Relaxed point defects in Sr2Fe2OSe2F2 (I4/mmm)

Each is one defect in a periodic cell, named by the atoms that it adds and removes. Nearby atoms may have rearranged, and its site needn't be the most stable one. Unless it was free, the lattice is the bulk crystal's, which may come from another functional.

One interstitial Mg atom (F16Fe16MgO8Se16Sr16), relaxed in r2SCAN with the lattice free:
73
Lattice="2.0239 -6.1544 9.4305 -6.1088 2.0733 9.453 -12.2219 -12.313 18.8751" pbc="T T T"
O -0.052 -0.016 0.113
F -2.125 -0.13 4.635
F -0.089 -2.094 4.766
Sr -2.116 -2.097 6.22
Se -4.17 -4.193 7.616
Se -0.069 -4.181 7.638
Se -4.132 0.011 7.637
Fe -2.115 -4.149 9.435
Fe -4.167 -2.158 9.401
O -2.155 -2.161 9.38
O -2.132 -6.169 9.494
Fe -0.068 -6.152 9.467
Se -4.199 -4.128 11.229
Sr -2.151 -6.23 12.637
Sr -6.189 -6.21 12.715
Sr -6.2 -2.076 12.807
F -2.171 -4.175 14.043
F -8.232 -6.207 14.131
F -4.159 -6.212 14.115
F -6.201 -4.156 14.139
F -6.193 -8.233 14.17
F -2.129 -8.202 14.207
F -4.152 -2.077 14.192
F -8.209 -2.062 14.254
Sr -4.157 -4.152 15.527
Sr -8.234 -8.229 15.592
Sr -4.159 -8.208 15.618
Sr -8.222 -4.158 15.58
Se -10.243 -10.354 17.02
Se -6.179 -10.337 16.962
Se -6.166 -6.108 17.038
Se -10.285 -6.149 17.065
Fe -8.173 -11.116 18
O -4.189 -8.276 18.746
O -8.173 -8.019 18.698
Fe -6.162 -8.225 18.755
Fe -10.289 -8.122 18.845
O -4.171 -12.334 18.933
Fe -4.206 -10.326 18.862
Mg -4.152 -6.189 18.871
Fe -8.206 -6.072 18.866
Fe -10.308 -4.132 18.9
Fe -8.259 -9.705 19.585
Se -6.186 -10.246 20.732
Se -10.272 -6.221 20.674
Se -6.206 -6.22 20.683
Se -10.301 -10.22 20.77
Sr -12.297 -12.41 22.123
Sr -8.244 -12.385 22.137
Sr -12.291 -8.217 22.223
Sr -8.228 -8.174 22.379
F -12.274 -10.34 23.528
F -8.239 -14.415 23.587
F -10.272 -12.381 23.578
F -8.233 -10.316 23.589
F -14.354 -8.231 23.581
F -10.286 -8.21 23.673
Sr -14.364 -10.39 24.733
Sr -10.27 -14.409 25.033
Sr -10.266 -10.327 24.996
Se -12.329 -12.327 26.504
O -10.234 -14.471 28.191
Fe -10.286 -16.479 28.315
Fe -12.274 -14.309 28.278
Fe -14.2 -12.49 28.33
Fe -10.42 -12.377 28.301
Fe -12.28 -10.553 28.424
Fe -16.376 -10.334 28.47
O -14.388 -10.494 28.61
Se -12.307 -16.43 30.126
Se -16.423 -12.428 30.165
Se -12.277 -12.438 30.152
Sr -14.376 -14.394 31.592
